Relaxed structures: R-3m PtCoO2(01-12) on Fd-3m NdMg2(110)

3 cells of PtCoO2(01-12) on 1 of NdMg2(110), with [01-1-1] along [1-10]; the film is strained by +2.5% and −0.6% in the plane and −0.4% along its normal. The learned potential PET-MAD placed the film on the substrate, for up to three pairs of terminations. DFT then relaxed up to 6 Å on each side of the interface, with the rest of the substrate held and the rest of the film rigid, and the same atoms of each slab alone.

The interface (15 Co, 16 Mg, 8 Nd, 30 O and 15 Pt atoms), relaxed in r2SCAN+rVV10:
84
Lattice="6.1185 0 0 0 8.6529 0 0 0 35.84" pbc="T T F"
Mg 1.53 1.082 7.059
Mg 4.585 1.075 7.057
Nd 6.115 4.267 7.163
Nd 3.064 6.535 7.157
Mg 3.061 3.301 8.434
Mg 0.001 7.504 8.428
Nd 6.115 2.215 9.953
Nd 3.055 8.6 9.957
Mg 1.531 5.409 10.058
Mg 4.592 5.405 10.059
Mg 3.059 3.245 11.568
Mg 0 7.571 11.568
Mg 1.515 1.084 13.133
Mg 4.573 1.089 13.123
Nd 6.114 4.341 13.138
Nd 3.07 6.513 13.084
Mg 3.046 3.281 14.544
Mg 6.087 7.524 14.48
Mg 1.549 5.436 16.199
Mg 4.531 5.461 16.312
Nd 5.919 2.134 16.476
Nd 2.979 0.05 16.687
Mg 6.101 7.616 17.206
Mg 2.818 3.21 17.35
O 5.221 0.432 18.2
O 5.268 6.1 18.21
O 5.236 3.283 18.369
Co 4.105 7.547 18.808
Pt 1.069 0.471 18.94
Co 4.138 1.819 18.872
Co 4.128 4.729 18.863
Pt 1.117 6.091 18.936
Pt 0.992 3.3 19.073
O 3.028 0.372 19.412
O 3.045 6.149 19.447
O 3.011 3.279 19.468
O 4.684 1.831 20.802
O 4.689 4.73 20.799
O 4.693 7.614 20.786
Co 3.559 0.389 21.271
Pt 0.476 1.829 21.338
Co 3.562 3.283 21.285
Pt 0.473 4.745 21.342
Co 3.562 6.172 21.272
Pt 0.48 7.615 21.313
O 2.423 1.838 21.801
O 2.425 4.731 21.802
O 2.425 7.609 21.794
O 4.06 0.401 23.094
O 4.061 3.285 23.102
O 4.061 6.171 23.1
Pt 5.99 0.402 23.612
Co 2.931 1.844 23.613
Pt 5.99 3.286 23.612
Co 2.931 4.728 23.613
Pt 5.99 6.171 23.612
Co 2.931 7.612 23.613
O 1.807 0.402 24.123
O 1.807 3.286 24.123
O 1.807 6.17 24.123
O 3.442 1.843 25.42
O 3.442 4.728 25.42
O 3.442 7.612 25.42
Co 2.321 0.4 25.947
Pt 5.377 1.842 25.903
Co 2.321 3.285 25.947
Pt 5.377 4.727 25.903
Co 2.321 6.169 25.947
Pt 5.377 7.611 25.903
O 1.195 1.843 26.435
O 1.195 4.727 26.435
O 1.195 7.611 26.435
O 2.811 0.4 27.788
O 2.811 3.284 27.788
O 2.811 6.168 27.788
Pt 4.782 0.402 28.185
Co 1.601 1.84 28.236
Pt 4.782 3.286 28.185
Co 1.601 4.724 28.236
Pt 4.782 6.17 28.185
Co 1.601 7.609 28.236
O 0.54 0.398 28.734
O 0.54 3.282 28.734
O 0.54 6.167 28.734

The strained slab of R-3m PtCoO2(01-12) alone (15 Co, 30 O and 15 Pt atoms), relaxed in r2SCAN+rVV10:
60
Lattice="6.1185 0 0 0 8.6529 0 0 0 24" pbc="T T F"
O 5.336 0.409 6.845
O 5.336 3.293 6.845
O 5.336 6.178 6.845
Pt 1.097 0.409 7.405
Co 4.282 1.851 7.357
Pt 1.097 3.294 7.405
Co 4.283 4.735 7.357
Pt 1.097 6.178 7.405
Co 4.282 7.62 7.357
O 3.074 0.409 7.821
O 3.074 3.293 7.821
O 3.074 6.177 7.821
O 4.682 1.851 9.168
O 4.682 4.735 9.168
O 4.682 7.62 9.168
Co 3.546 0.409 9.652
Pt 0.485 1.851 9.692
Co 3.546 3.293 9.652
Pt 0.485 4.736 9.692
Co 3.546 6.177 9.652
Pt 0.485 7.62 9.692
O 2.415 1.851 10.183
O 2.415 4.735 10.183
O 2.415 7.62 10.183
O 4.053 0.409 11.487
O 4.053 3.293 11.487
O 4.053 6.177 11.487
Pt 5.982 0.409 12
Co 2.923 1.851 12.001
Pt 5.982 3.293 12
Co 2.923 4.735 12.001
Pt 5.982 6.178 12
Co 2.923 7.619 12.001
O 1.799 0.408 12.511
O 1.799 3.293 12.511
O 1.799 6.177 12.511
O 3.434 1.85 13.808
O 3.434 4.735 13.808
O 3.434 7.619 13.808
Co 2.313 0.407 14.335
Pt 5.369 1.849 14.291
Co 2.313 3.292 14.335
Pt 5.369 4.734 14.291
Co 2.313 6.176 14.335
Pt 5.369 7.618 14.291
O 1.187 1.85 14.823
O 1.187 4.734 14.823
O 1.187 7.618 14.823
O 2.802 0.407 16.176
O 2.802 3.291 16.176
O 2.802 6.175 16.176
Pt 4.774 0.408 16.573
Co 1.593 1.847 16.624
Pt 4.774 3.293 16.573
Co 1.593 4.731 16.624
Pt 4.774 6.177 16.573
Co 1.593 7.615 16.624
O 0.532 0.405 17.123
O 0.532 3.289 17.123
O 0.532 6.173 17.123

The interface (15 Co, 16 Mg, 8 Nd, 30 O and 15 Pt atoms), relaxed in r2SCAN+rVV10:
84
Lattice="6.1185 0 0 0 8.6529 0 0 0 35.84" pbc="T T F"
Mg 3.062 3.1 6.521
Mg 6.114 7.702 6.524
Nd 3.049 0.013 8.021
Nd 0.007 2.142 8.02
Mg 1.524 5.399 7.989
Mg 4.585 5.405 7.994
Mg 3.06 3.219 9.542
Mg 6.118 7.589 9.545
Mg 1.532 1.079 11.084
Mg 4.589 1.082 11.084
Nd 6.112 4.32 11.069
Nd 3.061 6.495 11.063
Mg 3.055 3.273 12.611
Mg 6.108 7.563 12.64
Nd 3.033 0.112 14.114
Nd 0.02 2.076 14.228
Mg 1.482 5.404 14.181
Mg 4.539 5.435 14.175
Mg 3.068 3.24 15.643
Mg 6.024 7.636 15.71
Nd 2.776 6.699 17.206
Mg 1.736 1.178 17.263
Mg 4.8 1.097 17.429
Nd 5.779 4.595 17.436
O 1.833 2.4 18.848
O 1.801 5.282 18.778
O 1.818 8.262 18.76
Co 0.686 6.777 19.341
Co 0.652 1.003 19.433
Co 0.755 3.813 19.442
Pt 3.748 2.453 19.502
Pt 3.744 5.265 19.493
Pt 3.758 8.252 19.502
O 5.713 2.442 20.027
O 5.723 5.296 19.961
O 5.7 8.201 19.986
O 1.25 0.988 21.333
O 1.251 6.76 21.281
O 1.265 3.878 21.386
Co 0.124 2.433 21.833
Co 0.13 5.321 21.812
Pt 3.163 6.76 21.83
Co 0.12 8.197 21.805
Pt 3.159 0.994 21.864
Pt 3.165 3.881 21.895
O 5.105 0.988 22.342
O 5.113 3.882 22.346
O 5.105 6.759 22.331
O 0.626 5.323 23.637
O 0.626 8.2 23.636
O 0.626 2.432 23.653
Co 5.614 0.992 24.154
Pt 2.555 2.434 24.154
Co 5.614 3.876 24.154
Pt 2.555 5.319 24.154
Co 5.614 6.76 24.154
Pt 2.555 8.203 24.154
O 4.49 2.434 24.664
O 4.49 5.318 24.664
O 4.49 8.202 24.664
O 0.006 0.991 25.962
O 0.006 3.876 25.962
O 0.006 6.76 25.962
Pt 1.942 0.99 26.444
Pt 1.942 3.874 26.444
Pt 1.942 6.759 26.444
Co 5.005 2.432 26.488
Co 5.005 5.317 26.488
Co 5.005 8.201 26.488
O 3.878 0.991 26.976
O 3.878 3.875 26.976
O 3.878 6.759 26.976
O 5.494 2.432 28.33
O 5.494 5.316 28.33
O 5.494 8.2 28.33
Pt 1.347 2.434 28.726
Pt 1.347 5.318 28.726
Pt 1.347 8.202 28.726
Co 4.284 0.988 28.777
Co 4.284 3.872 28.777
Co 4.284 6.756 28.777
O 3.223 2.43 29.276
O 3.223 5.314 29.276
O 3.223 8.199 29.276

The interface (15 Co, 16 Mg, 8 Nd, 30 O and 15 Pt atoms), relaxed in r2SCAN+rVV10:
84
Lattice="6.1185 0 0 0 8.6529 0 0 0 36" pbc="T T F"
Mg 6.115 7.792 6.513
Nd 3.054 0.04 7.981
Mg 1.52 5.487 7.961
Mg 4.583 5.49 7.963
Nd 0.003 2.205 8.064
Mg 3.059 3.239 9.397
Mg 6.117 7.633 9.513
Nd 6.115 4.294 10.943
Mg 1.539 1.094 11.032
Mg 4.583 1.1 11.032
Nd 3.054 6.5 11.014
Mg 3.059 3.245 12.574
Mg 0 7.571 12.574
Nd 3.027 0.002 14.038
Mg 4.576 5.441 14.129
Nd 0.118 2.106 14.198
Mg 1.507 5.388 14.227
Mg 3.241 3.05 15.382
Mg 6.027 7.663 15.662
Mg 1.631 1.095 17.31
Nd 2.804 6.778 17.279
Mg 4.794 1.11 17.544
Nd 5.747 4.758 17.499
Mg 2.698 3.678 17.924
O 1.809 5.227 18.884
O 1.839 8.202 18.888
O 1.858 2.288 19.025
Co 0.706 6.719 19.471
Co 0.663 0.907 19.575
Co 0.702 3.739 19.574
Pt 3.788 8.171 19.643
Pt 3.78 5.272 19.663
Pt 3.807 2.301 19.772
O 5.749 5.245 20.11
O 5.731 8.114 20.144
O 5.749 2.341 20.215
O 1.29 6.679 21.447
O 1.292 0.897 21.502
O 1.303 3.8 21.526
Co 0.173 2.349 22.004
Co 0.171 5.242 21.972
Pt 3.196 6.679 22.012
Co 0.159 8.112 21.97
Pt 3.192 0.89 22.055
Pt 3.206 3.81 22.051
O 5.146 0.901 22.514
O 5.157 3.801 22.51
O 5.144 6.676 22.501
O 0.671 2.35 23.82
O 0.67 5.238 23.798
O 0.67 8.116 23.801
Co 5.659 0.908 24.321
Pt 2.599 2.351 24.321
Co 5.659 3.793 24.321
Pt 2.599 5.235 24.321
Co 5.659 6.677 24.321
Pt 2.599 8.119 24.321
O 4.535 2.35 24.831
O 4.535 5.235 24.831
O 4.535 8.119 24.831
O 0.051 0.908 26.129
O 0.051 3.792 26.129
O 0.051 6.676 26.129
Pt 1.986 0.907 26.611
Pt 1.986 3.791 26.611
Pt 1.986 6.675 26.611
Co 5.049 2.349 26.656
Co 5.049 5.233 26.656
Co 5.049 8.118 26.656
O 3.923 0.907 27.143
O 3.923 3.791 27.143
O 3.923 6.676 27.143
O 5.538 2.349 28.497
O 5.538 5.233 28.497
O 5.538 8.117 28.497
Co 4.329 0.904 28.945
Pt 1.391 2.35 28.894
Co 4.329 3.789 28.945
Pt 1.391 5.235 28.894
Co 4.329 6.673 28.945
Pt 1.391 8.119 28.894
O 3.268 2.347 29.443
O 3.268 5.231 29.443
O 3.268 8.115 29.443
